Relaxed structures: GaSb/In0.0625Ga0.9375Sb on GaSb(001)

Each layer is strained to the substrate's lattice, and an alloy is one quasirandom cell.

A superlattice of the two layers (Ga46In2Sb48), relaxed in r2SCAN:
96
Lattice="8.6394 0 0 0 8.6394 0 0 0 36.8096" pbc="T T T"
Ga 0 0 0.744
Ga 0 4.32 0.749
Ga 4.32 0 0.752
Ga 4.32 4.32 0.808
Sb 2.158 0 2.279
Sb 6.482 0 2.279
Sb 2.146 4.32 2.3
Sb 6.494 4.32 2.3
Ga 2.155 2.155 3.816
Ga 6.485 2.155 3.816
Ga 2.155 6.484 3.816
Ga 6.485 6.484 3.816
Sb 0 2.156 5.347
Sb 4.32 2.159 5.339
Sb 0 6.483 5.347
Sb 4.32 6.481 5.339
Ga 0 0 6.871
Ga 4.32 0 6.868
Ga 0 4.32 6.87
Ga 4.32 4.32 6.868
Sb 2.158 0 8.394
Sb 6.482 0 8.394
Sb 2.159 4.32 8.399
Sb 6.48 4.32 8.399
Ga 2.156 2.156 9.923
Ga 6.484 2.156 9.923
Ga 2.156 6.483 9.923
Ga 6.484 6.483 9.923
Sb 4.32 2.147 11.44
Sb 4.32 6.492 11.44
Sb 0 2.158 11.459
Sb 0 6.482 11.459
Ga 4.32 4.32 12.934
Ga 0 0 12.995
Ga 4.32 0 12.99
Ga 0 4.32 12.987
Sb 2.163 0 14.523
Sb 6.477 0 14.523
Sb 2.187 4.32 14.479
Sb 6.453 4.32 14.479
Ga 2.184 2.18 16.027
Ga 6.456 2.18 16.027
Ga 2.184 6.459 16.027
Ga 6.456 6.459 16.027
Sb 0 2.248 17.5
Sb 0 6.392 17.5
Sb 4.32 2.161 17.593
Sb 4.32 6.478 17.593
In 0 0 19.116
Ga 4.32 0 19.126
Ga 0 4.32 19.114
Ga 4.32 4.32 19.125
Sb 2.244 0 20.736
Sb 6.395 0 20.736
Sb 2.158 4.32 20.654
Sb 6.481 4.32 20.654
Ga 2.176 2.18 22.215
Ga 6.464 2.18 22.215
Ga 2.176 6.46 22.215
Ga 6.464 6.46 22.215
Sb 0 2.16 23.728
Sb 0 6.479 23.728
Sb 4.32 2.174 23.753
Sb 4.32 6.466 23.753
Ga 0 0 25.264
Ga 4.32 0 25.268
Ga 0 4.32 25.261
Ga 4.32 4.32 25.266
Sb 2.16 0 26.802
Sb 6.48 0 26.802
Sb 2.172 4.32 26.779
Sb 6.467 4.32 26.779
Ga 2.178 2.175 28.316
Ga 6.461 2.175 28.316
Ga 2.178 6.465 28.316
Ga 6.461 6.465 28.316
Sb 0 2.241 29.801
Sb 0 6.398 29.801
Sb 4.32 2.158 29.878
Sb 4.32 6.481 29.878
In 0 0 31.428
Ga 4.32 0 31.42
Ga 0 4.32 31.408
Ga 4.32 4.32 31.41
Sb 2.161 4.32 32.947
Sb 6.478 4.32 32.947
Sb 2.251 0 33.042
Sb 6.388 0 33.042
Ga 2.182 2.185 34.518
Ga 6.458 2.185 34.518
Ga 2.182 6.454 34.518
Ga 6.458 6.454 34.518
Sb 0 2.163 36.023
Sb 0 6.477 36.023
Sb 4.32 2.188 36.069
Sb 4.32 6.451 36.069
